Relaxed structures from a DFT study of atomic H adsorbed on hydroxylated MgO(111), with 13.1 bridging OH per nm²

They can include metastable forms and reference structures, such as a clean host or a free molecule. Learned potentials proposed many of the starting structures, and made any amorphous part.

A slab (H25Mg36O48, net moment 1 μB), relaxed in r2SCAN+rVV10 with the first 36 atoms held:
109
Lattice="10.2758 0 0 -5.1379 8.8991 0 0 0 26" pbc="T T F"
H 0.854 1.482 5
H 5.992 1.482 5
H 3.423 2.966 5
H 8.561 2.966 5
H 0.854 4.449 5
H 5.992 4.449 5
H -1.714 5.932 5
H 3.423 5.932 5
H 0.854 7.415 5
H 5.992 7.415 5
H -1.714 8.898 5
H 3.424 8.898 5
O 0.855 1.48 5.954
O 5.993 1.48 5.954
O 3.424 2.963 5.954
O 8.562 2.963 5.954
O 0.855 4.446 5.954
O 5.993 4.446 5.954
O -1.714 5.929 5.954
O 3.424 5.929 5.954
O 0.855 7.412 5.954
O 5.993 7.412 5.954
O -1.714 8.896 5.954
O 3.424 8.896 5.954
Mg 2.567 1.48 7.016
Mg 7.705 1.48 7.016
Mg -0.002 2.963 7.016
Mg 5.136 2.963 7.016
Mg 2.567 4.446 7.016
Mg 7.705 4.446 7.016
Mg -0.002 5.93 7.016
Mg 5.136 5.93 7.016
Mg -2.57 7.413 7.016
Mg 2.567 7.413 7.016
Mg -0.002 8.896 7.016
Mg 5.136 8.896 7.016
O 4.28 1.481 8.246
O 9.42 1.477 8.247
O 1.711 2.962 8.245
O 6.851 2.966 8.249
O 4.277 4.447 8.245
O 4.279 7.414 8.246
O 1.712 8.898 8.246
O -0.859 4.448 8.253
O 1.705 5.931 8.252
O 6.85 5.931 8.255
O -0.86 7.412 8.256
O -3.423 8.89 8.255
Mg 3.425 0.008 9.449
Mg 8.561 2.95 9.438
Mg 0.865 4.443 9.442
Mg 5.979 4.435 9.433
Mg -1.712 5.934 9.443
Mg 0.864 7.42 9.446
Mg 5.985 7.421 9.442
Mg 0.858 1.478 9.454
Mg 5.994 1.481 9.452
Mg 3.421 2.962 9.453
Mg 3.417 5.93 9.45
Mg 3.424 8.896 9.453
O 5.143 0.005 10.657
O 2.568 1.478 10.67
O 7.712 1.486 10.671
O 0.002 2.957 10.654
O 5.138 2.969 10.666
O 2.558 4.449 10.673
O -2.56 4.461 10.686
O -0.025 5.931 10.702
O 5.122 5.929 10.652
O -2.564 7.388 10.723
O 2.567 7.414 10.669
O -5.131 8.889 10.68
Mg -0.836 4.396 11.803
Mg 6.77 5.888 11.789
Mg -0.807 7.47 11.845
Mg 1.711 0.017 11.91
Mg 6.868 0.001 11.9
Mg 4.28 1.492 11.892
Mg 9.416 1.485 11.902
Mg 1.706 2.973 11.899
Mg 6.843 2.952 11.901
Mg 4.268 4.437 11.898
Mg 1.725 5.936 11.907
Mg 4.29 7.416 11.885
O 5.993 1.474 12.949
O -1.712 3.02 12.939
O 6.006 4.457 12.928
O 3.446 5.939 12.95
O 0.851 7.413 12.945
O -1.707 8.881 12.95
O 0.849 1.492 12.953
O 3.41 2.966 12.955
O 0.789 4.486 12.951
O -4.178 7.365 12.993
O 3.452 8.891 12.956
O -1.777 6.096 13.257
H -2.453 6.733 13.594
H 8.54 0.007 13.912
H 3.502 0.103 13.897
H 0.85 1.492 13.91
H 6.001 1.493 13.905
H -1.682 2.973 13.895
H 3.429 2.97 13.911
H 0.863 4.377 13.901
H 5.996 4.472 13.885
H 3.406 5.919 13.906
H 0.869 7.45 13.901
H 5.766 7.387 13.893
H -1.337 5.703 14.03

A slab (H25Mg36O48, net moment 1 μB), relaxed in r2SCAN+rVV10 with the first 36 atoms held:
109
Lattice="10.2758 0 0 -5.1379 8.8991 0 0 0 26" pbc="T T F"
H 0.854 1.482 5
H 5.992 1.482 5
H 3.423 2.966 5
H 8.561 2.966 5
H 0.854 4.449 5
H 5.992 4.449 5
H -1.714 5.932 5
H 3.423 5.932 5
H 0.854 7.415 5
H 5.992 7.415 5
H -1.714 8.898 5
H 3.424 8.898 5
O 0.855 1.48 5.954
O 5.993 1.48 5.954
O 3.424 2.963 5.954
O 8.562 2.963 5.954
O 0.855 4.446 5.954
O 5.993 4.446 5.954
O -1.714 5.929 5.954
O 3.424 5.929 5.954
O 0.855 7.412 5.954
O 5.993 7.412 5.954
O -1.714 8.896 5.954
O 3.424 8.896 5.954
Mg 2.567 1.48 7.016
Mg 7.705 1.48 7.016
Mg -0.002 2.963 7.016
Mg 5.136 2.963 7.016
Mg 2.567 4.446 7.016
Mg 7.705 4.446 7.016
Mg -0.002 5.93 7.016
Mg 5.136 5.93 7.016
Mg -2.57 7.413 7.016
Mg 2.567 7.413 7.016
Mg -0.002 8.896 7.016
Mg 5.136 8.896 7.016
O 4.281 1.477 8.247
O 6.847 2.963 8.246
O 4.276 4.446 8.249
O 6.848 5.93 8.246
O 4.281 7.416 8.245
O -3.426 8.895 8.245
O 1.71 8.897 8.246
O -0.856 1.486 8.252
O 1.709 2.964 8.253
O -0.857 4.448 8.256
O 1.709 5.929 8.255
O -0.855 7.407 8.255
Mg 0.852 1.47 9.441
Mg 3.435 2.957 9.438
Mg 8.55 2.958 9.446
Mg 0.85 4.447 9.443
Mg -1.724 5.933 9.449
Mg 3.44 5.935 9.433
Mg 0.851 7.423 9.442
Mg 8.564 0.003 9.45
Mg 5.992 1.48 9.453
Mg 5.991 4.446 9.452
Mg -4.281 7.414 9.453
Mg -1.715 8.892 9.453
O 0.001 0.006 10.673
O 2.571 1.474 10.653
O 7.704 1.48 10.669
O 0.009 2.985 10.702
O 5.128 2.961 10.671
O 2.549 4.444 10.686
O 7.694 4.444 10.657
O 0.016 5.912 10.724
O 5.13 5.931 10.666
O -2.57 7.411 10.67
O 2.575 7.424 10.652
O 0 8.885 10.68
Mg 1.744 2.918 11.802
Mg -0.934 4.431 11.848
Mg 1.786 5.976 11.79
Mg 1.705 0.005 11.9
Mg 4.277 1.484 11.901
Mg 9.405 1.472 11.908
Mg 6.836 2.949 11.9
Mg 4.293 4.446 11.902
Mg 6.838 5.935 11.892
Mg -0.877 7.424 11.909
Mg 4.294 7.419 11.898
Mg 1.703 8.889 11.884
O -1.714 2.966 12.945
O 3.372 2.991 12.94
O 5.997 4.442 12.949
O -1.707 5.917 12.948
O 3.408 5.923 12.929
O 3.403 8.88 12.95
O 3.416 0.009 12.953
O 5.982 1.452 12.956
O 0.853 1.557 12.951
O 0.842 7.299 12.996
O -4.28 7.426 12.954
O 0.741 4.595 13.257
H 0.535 5.505 13.586
H 3.414 0.005 13.909
H 8.579 0.009 13.905
H 0.908 1.445 13.901
H 5.995 1.503 13.912
H 3.408 2.929 13.895
H 8.529 2.973 13.902
H 5.981 4.446 13.906
H -1.847 5.914 13.896
H 3.406 5.944 13.886
H 5.983 7.412 13.911
H 0.991 7.605 13.894
H 0.908 4.035 14.033

A slab (H25Mg36O48, net moment 1 μB), relaxed in r2SCAN+rVV10 with the first 36 atoms held:
109
Lattice="10.2758 0 0 -5.1379 8.8991 0 0 0 26" pbc="T T F"
H 0.854 1.482 5
H 5.992 1.482 5
H 3.423 2.966 5
H 8.561 2.966 5
H 0.854 4.449 5
H 5.992 4.449 5
H -1.714 5.932 5
H 3.423 5.932 5
H 0.854 7.415 5
H 5.992 7.415 5
H -1.714 8.898 5
H 3.424 8.898 5
O 0.855 1.48 5.954
O 5.993 1.48 5.954
O 3.424 2.963 5.954
O 8.562 2.963 5.954
O 0.855 4.446 5.954
O 5.993 4.446 5.954
O -1.714 5.929 5.954
O 3.424 5.929 5.954
O 0.855 7.412 5.954
O 5.993 7.412 5.954
O -1.714 8.896 5.954
O 3.424 8.896 5.954
Mg 2.567 1.48 7.016
Mg 7.705 1.48 7.016
Mg -0.002 2.963 7.016
Mg 5.136 2.963 7.016
Mg 2.567 4.446 7.016
Mg 7.705 4.446 7.016
Mg -0.002 5.93 7.016
Mg 5.136 5.93 7.016
Mg -2.57 7.413 7.016
Mg 2.567 7.413 7.016
Mg -0.002 8.896 7.016
Mg 5.136 8.896 7.016
O 4.28 1.48 8.234
O 9.418 1.48 8.235
O 1.711 2.963 8.234
O 6.849 2.963 8.234
O -0.858 4.446 8.234
O 4.28 4.446 8.235
O 1.711 5.93 8.235
O 6.849 5.93 8.234
O -0.858 7.413 8.234
O 4.279 7.413 8.235
O -3.427 8.896 8.234
O 1.711 8.896 8.235
Mg 0.855 1.48 9.446
Mg 5.992 1.48 9.447
Mg 3.423 2.963 9.446
Mg 8.561 2.964 9.446
Mg 0.854 4.446 9.447
Mg 5.993 4.446 9.446
Mg -1.715 5.929 9.446
Mg 3.423 5.93 9.448
Mg 0.855 7.413 9.448
Mg 5.992 7.413 9.447
Mg -1.715 8.896 9.446
Mg 3.423 8.896 9.448
O 2.567 1.48 10.658
O 7.705 1.48 10.658
O -0.001 2.964 10.658
O 5.136 2.962 10.658
O 2.567 4.446 10.658
O 7.705 4.446 10.658
O -0.002 5.929 10.658
O 5.136 5.929 10.658
O -2.572 7.413 10.658
O 2.567 7.412 10.665
O -0.002 8.896 10.658
O 5.136 8.896 10.658
Mg -0.857 1.483 11.873
Mg 4.28 1.48 11.878
Mg 1.711 2.963 11.879
Mg 6.849 2.963 11.878
Mg -0.858 4.447 11.879
Mg 4.282 4.443 11.871
Mg 1.71 5.928 11.88
Mg 6.848 5.929 11.879
Mg -0.862 7.413 11.872
Mg 4.281 7.413 11.881
Mg -3.428 8.896 11.878
Mg 1.71 8.897 11.881
O 8.564 0.001 12.939
O 0.854 1.48 12.939
O 5.992 1.481 12.94
O 3.424 2.964 12.939
O 8.561 2.962 12.939
O 0.854 4.446 12.941
O 5.991 4.447 12.939
O -1.714 5.93 12.939
O 3.426 5.925 12.939
O 0.849 7.413 12.939
O 5.993 7.413 12.94
O -1.714 8.895 12.939
H 8.583 0.034 13.893
H 0.854 1.486 13.892
H 6 1.468 13.894
H -1.708 2.966 13.892
H 3.428 2.957 13.892
H 5.995 4.439 13.892
H 0.865 4.464 13.894
H -1.72 5.931 13.892
H 3.456 5.875 13.892
H 0.799 7.413 13.892
H 5.979 7.413 13.894
H -1.721 8.893 13.892
H 2.556 7.366 14.929

A slab (H25Mg36O48, net moment 1 μB), relaxed in r2SCAN+rVV10 with the first 36 atoms held:
109
Lattice="10.2758 0 0 -5.1379 8.8991 0 0 0 26" pbc="T T F"
H 0.854 1.482 5
H 5.992 1.482 5
H 3.423 2.966 5
H 8.561 2.966 5
H 0.854 4.449 5
H 5.992 4.449 5
H -1.714 5.932 5
H 3.423 5.932 5
H 0.854 7.415 5
H 5.992 7.415 5
H -1.714 8.898 5
H 3.424 8.898 5
O 0.855 1.48 5.954
O 5.993 1.48 5.954
O 3.424 2.963 5.954
O 8.562 2.963 5.954
O 0.855 4.446 5.954
O 5.993 4.446 5.954
O -1.714 5.929 5.954
O 3.424 5.929 5.954
O 0.855 7.412 5.954
O 5.993 7.412 5.954
O -1.714 8.896 5.954
O 3.424 8.896 5.954
Mg 2.567 1.48 7.016
Mg 7.705 1.48 7.016
Mg -0.002 2.963 7.016
Mg 5.136 2.963 7.016
Mg 2.567 4.446 7.016
Mg 7.705 4.446 7.016
Mg -0.002 5.93 7.016
Mg 5.136 5.93 7.016
Mg -2.57 7.413 7.016
Mg 2.567 7.413 7.016
Mg -0.002 8.896 7.016
Mg 5.136 8.896 7.016
O 4.28 1.48 8.234
O 9.418 1.48 8.234
O 1.711 2.963 8.235
O 6.849 2.963 8.234
O -0.858 4.447 8.235
O 4.28 4.447 8.234
O 1.71 5.93 8.235
O 6.849 5.93 8.235
O -0.858 7.413 8.235
O 4.28 7.413 8.234
O -3.427 8.896 8.234
O 1.711 8.896 8.235
Mg 0.855 1.48 9.447
Mg 5.992 1.481 9.447
Mg 3.424 2.963 9.447
Mg 8.562 2.963 9.447
Mg 0.855 4.447 9.448
Mg 5.992 4.446 9.446
Mg -1.714 5.93 9.448
Mg 3.424 5.93 9.447
Mg 0.855 7.413 9.448
Mg 5.992 7.413 9.446
Mg -1.714 8.896 9.447
Mg 3.424 8.896 9.447
O 2.568 1.479 10.659
O 7.706 1.481 10.659
O -0.001 2.963 10.659
O 5.136 2.963 10.659
O 2.568 4.446 10.658
O 7.705 4.446 10.659
O -0.002 5.93 10.665
O 5.135 5.93 10.658
O -2.571 7.413 10.659
O 2.568 7.413 10.658
O -0.001 8.896 10.659
O 5.136 8.896 10.659
Mg 6.851 0 11.873
Mg 4.281 1.48 11.879
Mg 9.418 1.48 11.879
Mg 1.713 2.96 11.873
Mg 6.849 2.964 11.879
Mg -0.858 4.445 11.881
Mg 4.28 4.446 11.879
Mg 1.712 5.93 11.881
Mg 6.846 5.93 11.873
Mg -0.858 7.414 11.881
Mg 4.28 7.413 11.879
Mg -3.427 8.896 11.879
O 0.855 1.481 12.94
O 5.993 1.479 12.94
O 3.423 2.964 12.94
O 8.562 2.963 12.941
O 0.858 4.442 12.939
O 5.994 4.447 12.94
O -1.718 5.93 12.94
O 3.424 5.93 12.941
O 0.858 7.417 12.939
O 5.994 7.412 12.94
O -1.714 8.896 12.941
O 3.423 8.896 12.94
H 8.563 0.005 13.893
H 0.861 1.477 13.893
H 5.998 1.484 13.893
H -1.705 2.977 13.894
H 3.425 2.956 13.893
H 0.882 4.405 13.893
H 5.986 4.449 13.893
H -1.768 5.929 13.894
H 3.41 5.93 13.894
H 5.986 7.411 13.893
H 0.883 7.455 13.893
H -1.705 8.882 13.894
H -0.024 5.931 14.94
